Relaxed structures: Li4PbSe2I2

The amount of S in Li4PbSe2I2 was varied, by putting it in place of one I atom (8-fold site) in cells of 36 and 18 atoms. In each cell the atoms and the lattice relaxed.

Li4PbSe2I2 (P4/mmm), relaxed in LAK (VASP):
{"group": "P4/mmm", "cell": {"a": 4.749, "c": 11.561}, "sites": [["I", "1a", 0, 0, 0], ["I", "1b", 0, 0, 0.5], ["Li", "4i", 0, 0.5, 0.1701], ["Pb", "1d", 0.5, 0.5, 0.5], ["Se", "2h", 0.5, 0.5, 0.2383]]}

S substituting for I (8-fold site) in Li4PbSe2I2 (P4/mmm), 12.5% S, spin-polarized, relaxed in PBE (GPAW):
{"group": "I4/mmm", "cell": {"a": 9.393, "c": 22.248}, "sites": [["I", "2b", 0, 0, 0.5], ["I", "4c", 0, 0.5, 0], ["I", "4d", 0, 0.5, 0.25], ["I", "4e", 0, 0, 0.2612], ["Li", "16n", 0, 0.2192, 0.0712], ["Li", "16n", 0, 0.2594, 0.4137], ["Pb", "8f", 0.25, 0.25, 0.25], ["S", "2a", 0, 0, 0], ["Se", "16m", 0.2444, 0.2444, 0.1175]]}

S substituting for I (8-fold site) in Li4PbSe2I2 (P4/mmm), 25% S, spin-polarized, relaxed in PBE (GPAW):
{"group": "I4/mmm", "cell": {"a": 6.629, "c": 21.47}, "sites": [["I", "2b", 0, 0, 0.5], ["I", "4e", 0, 0, 0.2432], ["Li", "16m", 0.224, 0.224, 0.0723], ["Pb", "4d", 0, 0.5, 0.25], ["S", "2a", 0, 0, 0], ["Se", "8g", 0, 0.5, 0.1151]]}

S substituting for I (8-fold site) in Li4PbSe2I2 (P4/mmm), 25% S, spin-polarized, relaxed in LAK (VASP):
{"group": "I4/mmm", "cell": {"a": 6.672, "c": 21.575}, "sites": [["I", "2b", 0, 0, 0.5], ["I", "4e", 0, 0, 0.2453], ["Li", "16m", 0.2234, 0.2234, 0.0722], ["Pb", "4d", 0, 0.5, 0.25], ["S", "2a", 0, 0, 0], ["Se", "8g", 0, 0.5, 0.1144]]}
